Relaxed structures: Cmc21 Ge2ON2(010) on C2/c ZnSiO3(100)

1 cell of Ge2ON2(010) on 1 of ZnSiO3(100), with [001] along [001]; the film is strained by +3.4% and −2.1% in the plane and −0.3% along its normal. The learned potential PET-MAD placed the film on the substrate, for up to three pairs of terminations. DFT then relaxed up to 6 Å on each side of the interface, with the rest of the substrate held and the rest of the film rigid, and the same atoms of each slab alone.

The interface (28 Ge, 28 N, 62 O, 16 Si and 16 Zn atoms), relaxed in r2SCAN+rVV10:
150
Lattice="5.2836 0 0 0 9.1084 0 0 0 50.4" pbc="T T F"
Zn 5.172 0.915 6.669
O 0.855 2.437 7.001
Zn 0.038 6.565 7.001
O 3.457 6.562 6.961
O 3.376 0.818 7.145
O 1.326 5.003 7.247
O 0.697 8.326 7.201
O 4.047 4.088 7.287
Si 0.297 3.71 7.728
Si 2.955 5.248 7.7
Si 3.31 0.793 8.726
Si 0.705 8.4 8.84
O 4.833 0.364 9.294
O 2.956 5.303 9.341
O 2.199 8.814 9.305
O 0.362 3.775 9.365
O 0.28 6.927 9.398
O 2.929 2.171 9.49
Zn 1.35 2.385 10.499
Zn 3.999 3.555 10.501
Zn 1.368 5.464 10.539
Zn 3.976 6.663 10.47
O 5.099 2.204 11.617
O 2.351 3.783 11.633
O 4.993 5.326 11.633
O 2.457 6.904 11.617
O 3.324 0.255 11.804
O 0.682 8.853 11.804
Si 4.79 0.774 12.297
Si 2.149 8.335 12.297
Si 2.346 3.781 13.265
Si 4.987 5.328 13.265
O 3.812 4.299 13.757
O 1.171 4.809 13.757
O 4.785 0.771 13.928
O 2.037 2.35 13.945
O 4.679 6.758 13.945
O 2.143 8.337 13.928
Zn 3.119 0.946 15.047
Zn 0.477 2.155 15.047
Zn 3.119 6.954 15.047
Zn 0.477 8.162 15.047
O 1.452 0.771 16.167
O 4.2 2.35 16.15
O 1.559 6.758 16.15
O 4.094 8.337 16.167
O 2.425 4.299 16.338
O 5.067 4.809 16.338
Si 3.892 3.781 16.83
Si 1.25 5.328 16.83
Si 1.447 0.774 17.798
Si 4.089 8.335 17.798
O 2.913 0.255 18.291
O 0.272 8.853 18.291
O 1.274 5.353 18.445
O 1.111 2.179 18.515
O 3.876 3.769 18.464
O 3.767 6.917 18.499
Zn 2.197 3.606 19.493
Zn 4.851 5.529 19.561
Zn 2.231 6.697 19.64
Zn 4.854 2.407 19.654
O 0.564 3.99 20.546
O 0.603 6.89 20.628
O 3.266 2.269 20.753
O 3.255 5.417 20.836
O 1.81 9.087 20.961
O 4.364 9.093 21.026
Si 0.451 8.276 21.402
Si 3.043 0.858 21.502
Si 0.633 3.665 22.139
O 0.818 2.086 22.19
Si 3.271 5.077 22.415
O 4.54 4.158 22.835
O 1.897 4.357 22.862
O 0.478 8.242 22.996
O 3.222 0.948 23.235
Zn 5.247 1.032 23.393
O 3.348 6.368 23.417
Zn 5.225 7.892 24.822
Ge 2.58 0.636 24.942
Ge 2.623 6.41 25.023
N 0.775 0.678 25.143
N 0.869 6.296 25.17
O 3.26 8.12 25.285
O 0.459 3.463 25.648
N 3.46 1.606 26.249
Ge 0.064 5.094 26.207
Ge 0.011 1.89 26.274
N 3.526 5.431 26.3
N 0.817 1.651 27.897
Ge 2.648 1.851 27.918
Ge 2.672 5.089 27.914
N 0.836 5.232 27.89
O 3.162 3.461 28.381
O 0.408 8.004 28.474
Ge 0.014 0.504 29.077
Ge 0.029 6.377 29.063
N 3.473 0.779 29.179
N 3.488 6.131 29.198
N 0.844 0.768 30.683
N 0.846 6.145 30.683
Ge 2.666 0.507 30.82
Ge 2.667 6.407 30.821
O 0.454 3.458 31.358
O 3.096 8.012 31.389
Ge 0.026 1.853 31.925
Ge 0.023 5.062 31.925
N 3.487 1.594 32.061
N 3.485 5.321 32.062
N 0.846 1.591 33.547
N 0.844 5.322 33.548
Ge 2.667 1.853 33.685
Ge 2.666 5.062 33.685
O 0.454 8.012 34.222
O 3.096 3.458 34.253
Ge 0.023 0.507 34.789
Ge 0.026 6.407 34.79
N 3.485 0.766 34.926
N 3.487 6.148 34.926
N 0.844 0.768 36.412
N 0.846 6.145 36.411
Ge 2.666 0.507 36.549
Ge 2.667 6.407 36.55
O 0.454 3.458 37.087
O 3.096 8.012 37.117
Ge 0.026 1.853 37.654
Ge 0.023 5.062 37.653
N 3.487 1.594 37.79
N 3.485 5.321 37.791
N 0.848 1.568 39.266
N 0.846 5.348 39.266
Ge 2.669 1.833 39.413
Ge 2.666 5.082 39.413
O 3.034 3.457 39.984
O 0.502 8.013 40.118
Ge 0.018 0.531 40.535
Ge 0.019 6.386 40.534
N 3.481 0.738 40.642
N 3.481 6.178 40.641
N 0.878 0.992 42.124
N 0.88 5.926 42.122
Ge 2.692 0.581 42.334
Ge 2.694 6.335 42.334
O 2.832 8.012 42.841
Ge 5.106 1.961 43.218
Ge 5.107 4.963 43.22
N 3.44 1.708 43.518
N 3.44 5.205 43.516
O 0.582 3.46 43.742

The strained slab of Cmc21 Ge2ON2(010) alone (28 Ge, 28 N and 14 O atoms), relaxed in r2SCAN+rVV10:
70
Lattice="5.2836 0 0 0 9.1084 0 0 0 33.6" pbc="T T F"
O 3.238 8.015 7.296
N 0.805 0.663 7.499
N 0.806 6.255 7.497
Ge 2.469 0.403 7.812
Ge 2.469 6.518 7.813
O 0.22 3.46 8.18
Ge 0.062 1.786 8.696
Ge 0.063 5.134 8.695
N 3.536 1.366 8.911
N 3.536 5.554 8.911
N 0.852 1.625 10.388
N 0.853 5.296 10.388
Ge 2.674 1.83 10.495
Ge 2.675 5.09 10.494
O 3.181 3.46 10.889
O 0.429 8.014 11.054
Ge 0.042 0.531 11.619
Ge 0.043 6.388 11.619
N 3.503 0.796 11.769
N 3.504 6.122 11.77
N 0.858 0.77 13.247
N 0.86 6.147 13.246
Ge 2.679 0.509 13.384
Ge 2.681 6.409 13.384
O 0.468 3.46 13.921
O 3.11 8.014 13.952
Ge 0.04 1.855 14.489
Ge 0.037 5.064 14.488
N 3.501 1.596 14.625
N 3.499 5.323 14.625
N 0.86 1.593 16.11
N 0.858 5.324 16.111
Ge 2.681 1.855 16.248
Ge 2.679 5.064 16.248
O 3.11 3.46 16.816
O 0.468 8.014 16.786
Ge 0.037 0.51 17.352
Ge 0.04 6.409 17.353
N 3.499 0.768 17.49
N 3.501 6.15 17.489
N 0.858 0.77 18.976
N 0.86 6.147 18.975
Ge 2.679 0.509 19.112
Ge 2.681 6.409 19.113
O 0.468 3.46 19.65
O 3.11 8.014 19.681
Ge 0.04 1.855 20.218
Ge 0.037 5.064 20.217
N 3.501 1.596 20.353
N 3.499 5.323 20.354
N 0.862 1.57 21.829
N 0.86 5.35 21.829
Ge 2.683 1.835 21.977
Ge 2.68 5.084 21.977
O 3.048 3.459 22.548
O 0.516 8.015 22.681
Ge 0.032 0.533 23.099
Ge 0.033 6.388 23.097
N 3.494 0.74 23.206
N 3.495 6.18 23.205
N 0.892 0.994 24.687
N 0.894 5.928 24.685
Ge 2.706 0.583 24.897
Ge 2.707 6.337 24.898
O 2.846 8.014 25.405
Ge 5.119 1.963 25.781
Ge 5.121 4.965 25.784
N 3.454 1.71 26.081
N 3.454 5.207 26.079
O 0.596 3.462 26.306

The interface (28 Ge, 28 N, 62 O, 16 Si and 16 Zn atoms), relaxed in r2SCAN+rVV10:
150
Lattice="5.2836 0 0 0 9.1084 0 0 0 51.2" pbc="T T F"
Zn 5.172 0.915 6.622
O 3.457 6.562 6.914
O 0.855 2.437 6.953
Zn 0.038 6.565 6.953
O 3.376 0.818 7.097
O 4.047 4.088 7.239
O 1.326 5.003 7.199
O 0.697 8.326 7.153
Si 0.297 3.71 7.68
Si 2.955 5.248 7.653
Si 3.31 0.793 8.678
Si 0.705 8.4 8.792
O 4.833 0.364 9.246
O 0.362 3.775 9.317
O 2.956 5.303 9.294
O 0.28 6.927 9.35
O 2.199 8.814 9.258
O 2.929 2.171 9.442
Zn 3.976 6.663 10.422
Zn 1.35 2.385 10.451
Zn 3.999 3.555 10.453
Zn 1.368 5.464 10.491
O 5.099 2.204 11.569
O 2.351 3.783 11.585
O 4.993 5.326 11.585
O 2.457 6.904 11.569
O 3.324 0.255 11.756
O 0.682 8.853 11.756
Si 4.79 0.774 12.249
Si 2.149 8.335 12.249
Si 2.346 3.781 13.217
Si 4.987 5.328 13.217
O 3.812 4.299 13.71
O 1.171 4.809 13.71
O 4.785 0.771 13.88
O 2.037 2.35 13.897
O 4.679 6.758 13.897
O 2.143 8.337 13.88
Zn 3.119 0.946 15
Zn 0.477 2.155 15
Zn 3.119 6.954 15
Zn 0.477 8.162 15
O 1.452 0.771 16.119
O 4.2 2.35 16.102
O 1.559 6.758 16.102
O 4.094 8.337 16.119
O 2.425 4.299 16.29
O 5.067 4.809 16.29
Si 3.892 3.781 16.782
Si 1.25 5.328 16.782
Si 1.447 0.774 17.75
Si 4.089 8.335 17.75
O 2.913 0.255 18.243
O 0.272 8.853 18.243
O 1.159 2.199 18.439
O 3.906 3.732 18.405
O 1.194 5.341 18.414
O 3.739 6.926 18.433
Zn 4.809 5.549 19.429
Zn 4.882 2.355 19.537
Zn 2.158 6.734 19.519
Zn 2.254 3.504 19.608
O 3.145 5.21 20.43
O 3.352 2.119 20.643
O 0.666 6.834 20.722
O 0.646 3.416 20.852
O 4.542 8.965 21.146
O 1.806 0.065 21.217
Si 3.24 0.771 21.507
Si 0.601 8.163 21.655
Si 3.183 5.512 22.035
O 2.974 7.037 22.35
Si 0.58 3.968 22.355
O 4.589 4.918 22.531
O 2.038 4.567 22.691
O 3.354 0.987 23.121
O 0.418 7.99 23.341
O 0.397 3.004 23.73
Zn 3.701 8.192 23.702
Zn 3.698 2.554 24.056
O 0.517 5.589 24.723
Ge 1.064 7.228 24.969
Ge 1.103 3.998 25.166
N 2.768 7.626 25.228
N 2.846 3.648 25.288
N 0.135 7.672 26.499
N 0.188 3.642 26.683
Ge 3.679 4.009 26.849
Ge 3.635 7.275 26.758
O 0.642 1.068 27.382
O 3.367 5.647 27.385
Ge 1.012 8.542 27.881
Ge 1.046 2.658 27.968
N 2.85 2.961 28.113
N 2.823 8.282 28.07
N 0.189 8.244 29.505
N 0.207 2.92 29.571
Ge 3.675 2.661 29.711
Ge 3.657 8.544 29.678
O 0.601 5.606 30.232
O 3.243 1.052 30.262
Ge 1.029 4.002 30.799
Ge 1.032 7.21 30.798
N 2.851 3.742 30.935
N 2.854 7.469 30.936
N 0.209 3.74 32.421
N 0.211 7.471 32.422
Ge 3.671 4.002 32.559
Ge 3.673 7.21 32.559
O 0.601 1.052 33.096
O 3.243 5.606 33.127
Ge 1.032 2.656 33.663
Ge 1.029 8.556 33.664
N 2.854 2.915 33.8
N 2.851 8.297 33.8
N 0.211 2.917 35.286
N 0.209 8.294 35.285
Ge 3.673 2.656 35.423
Ge 3.671 8.556 35.423
O 3.243 1.052 35.991
O 0.601 5.606 35.961
Ge 1.029 4.002 36.528
Ge 1.032 7.21 36.527
N 2.851 3.742 36.664
N 2.854 7.469 36.664
N 0.209 3.74 38.15
N 0.211 7.471 38.151
Ge 3.671 4.002 38.288
Ge 3.673 7.21 38.287
O 0.601 1.052 38.825
O 3.243 5.606 38.856
Ge 1.022 2.662 39.391
Ge 1.021 8.551 39.391
N 2.842 2.92 39.524
N 2.842 8.294 39.522
N 0.197 2.923 41.006
N 0.198 8.293 41.006
Ge 3.673 2.643 41.127
Ge 3.673 8.57 41.125
O 0.786 5.609 41.567
O 3.258 1.052 41.703
Ge 0.983 4.001 42.288
Ge 0.985 7.216 42.289
N 2.811 3.679 42.408
N 2.814 7.533 42.404
Ge 3.841 7 43.749
Ge 3.838 4.219 43.75
N 0.217 3.829 43.91
N 0.221 7.382 43.913
O 3.109 5.611 44.587

The strained slab of Cmc21 Ge2ON2(010) alone (28 Ge, 28 N and 14 O atoms), relaxed in r2SCAN+rVV10:
70
Lattice="5.2836 0 0 0 9.1084 0 0 0 33.6" pbc="T T F"
O 0.451 5.605 6.783
N 2.878 3.839 7.414
N 2.879 7.372 7.414
Ge 1.208 4.211 7.583
Ge 1.211 6.997 7.584
N 0.172 3.66 8.923
N 0.175 7.546 8.925
Ge 3.633 3.993 9.04
Ge 3.635 7.215 9.04
O 0.597 1.049 9.647
O 3.46 5.604 9.761
Ge 1.031 2.642 10.212
Ge 1.034 8.566 10.213
N 2.839 2.922 10.331
N 2.842 8.286 10.332
N 0.201 2.926 11.816
N 0.203 8.282 11.816
Ge 3.664 2.662 11.948
Ge 3.666 8.545 11.949
O 3.246 1.049 12.522
O 0.604 5.604 12.491
Ge 1.032 3.999 13.058
Ge 1.035 7.208 13.058
N 2.855 3.74 13.194
N 2.857 7.467 13.195
N 0.212 3.737 14.68
N 0.214 7.468 14.681
Ge 3.675 3.999 14.818
Ge 3.676 7.208 14.818
O 0.604 1.05 15.355
O 3.246 5.604 15.386
Ge 1.035 2.654 15.922
Ge 1.032 8.553 15.923
N 2.857 2.912 16.059
N 2.855 8.294 16.059
N 0.214 2.914 17.545
N 0.212 8.291 17.545
Ge 3.676 2.653 17.682
Ge 3.675 8.553 17.683
O 0.604 5.604 18.22
O 3.246 1.049 18.25
Ge 1.032 3.999 18.787
Ge 1.035 7.208 18.787
N 2.855 3.74 18.923
N 2.857 7.467 18.924
N 0.212 3.737 20.409
N 0.214 7.468 20.41
Ge 3.675 3.999 20.547
Ge 3.676 7.208 20.547
O 0.604 1.05 21.084
O 3.246 5.604 21.115
Ge 1.025 2.659 21.65
Ge 1.024 8.548 21.65
N 2.845 2.917 21.784
N 2.845 8.291 21.781
N 0.2 2.92 23.265
N 0.201 8.29 23.265
Ge 3.676 2.64 23.386
Ge 3.676 8.567 23.384
O 0.789 5.606 23.827
O 3.261 1.049 23.962
Ge 0.986 3.998 24.547
Ge 0.989 7.214 24.548
N 2.814 3.676 24.667
N 2.817 7.53 24.663
Ge 3.841 4.216 26.009
Ge 3.844 6.997 26.008
N 0.22 3.827 26.169
N 0.224 7.379 26.172
O 3.112 5.608 26.846
